Relaxed surfaces of PdAg (P4/mmm)

Miller indices refer to the conventional cell with roughly a = 2.8 Å, c = 4.0 Å. A slab's termination, or an adsorbate's site, needn't be the most stable one. Unless it was free, the lattice is the bulk crystal's, which may come from another functional.

A (101) slab (7 Ag and 7 Pd atoms), relaxed in r2SCAN:
14
Lattice="2.8191 0 0 0 4.9141 0 0 0 28.2546" pbc="T T F"
Ag 1.41 2.445 7.167
Pd 0 4.885 7.254
Ag 1.41 0.842 9.515
Pd 0 3.29 9.505
Pd 0 1.684 11.818
Ag 1.41 4.137 11.817
Pd 0 0.062 14.127
Ag 1.41 2.519 14.127
Ag 1.41 0.901 16.438
Pd 0 3.354 16.437
Pd 0 1.749 18.75
Ag 1.41 4.197 18.739
Pd 0 0.153 21.001
Ag 1.41 2.594 21.088

A (100) slab (12 Ag and 12 Pd atoms), relaxed in r2SCAN:
24
Lattice="2.8191 0 0 0 8.0501 0 0 0 31.3149" pbc="T T F"
Pd 0 0 7.402
Ag 1.41 2.082 8.578
Ag 1.41 5.968 8.578
Pd 0 0 10.043
Pd 0 4.025 10.004
Ag 1.41 2.022 11.42
Ag 1.41 6.028 11.42
Pd 0 0 12.834
Pd 0 4.025 12.837
Ag 1.41 2.01 14.245
Ag 1.41 6.04 14.245
Pd 0 0 15.661
Pd 0 4.025 15.654
Ag 1.41 2.015 17.07
Ag 1.41 6.035 17.07
Pd 0 0 18.478
Pd 0 4.025 18.481
Ag 1.41 2.003 19.895
Ag 1.41 6.047 19.895
Pd 0 0 21.311
Pd 0 4.025 21.272
Ag 1.41 1.943 22.737
Ag 1.41 6.107 22.737
Pd 0 4.025 23.913

A (001) slab (4 Ag and 4 Pd atoms), relaxed in r2SCAN with the first 4 atoms held:
8
Lattice="2.8191 0 0 0 2.8191 0 0 0 28.4876" pbc="T T F"
Pd 0 0 11.225
Ag 1.41 1.41 13.238
Pd 0 0 15.25
Ag 1.41 1.41 17.263
Pd 0 0 7.224
Ag 1.41 1.41 9.207
Pd 0 0 19.28
Ag 1.41 1.41 21.248

A (110) slab (8 Ag and 8 Pd atoms), relaxed in r2SCAN:
16
Lattice="3.9869 0 0 0 4.025 0 0 0 28.3541" pbc="T T F"
Ag 1.993 2.013 7.179
Pd 0 0 7.279
Pd 1.993 0 9.202
Ag 0 2.013 9.194
Pd 0 0 11.192
Ag 1.993 2.013 11.189
Pd 1.993 0 13.178
Ag 0 2.013 13.183
Pd 0 0 15.176
Ag 1.993 2.013 15.171
Pd 1.993 0 17.162
Ag 0 2.013 17.165
Pd 0 0 19.152
Ag 1.993 2.013 19.16
Pd 1.993 0 21.075
Ag 0 2.013 21.175
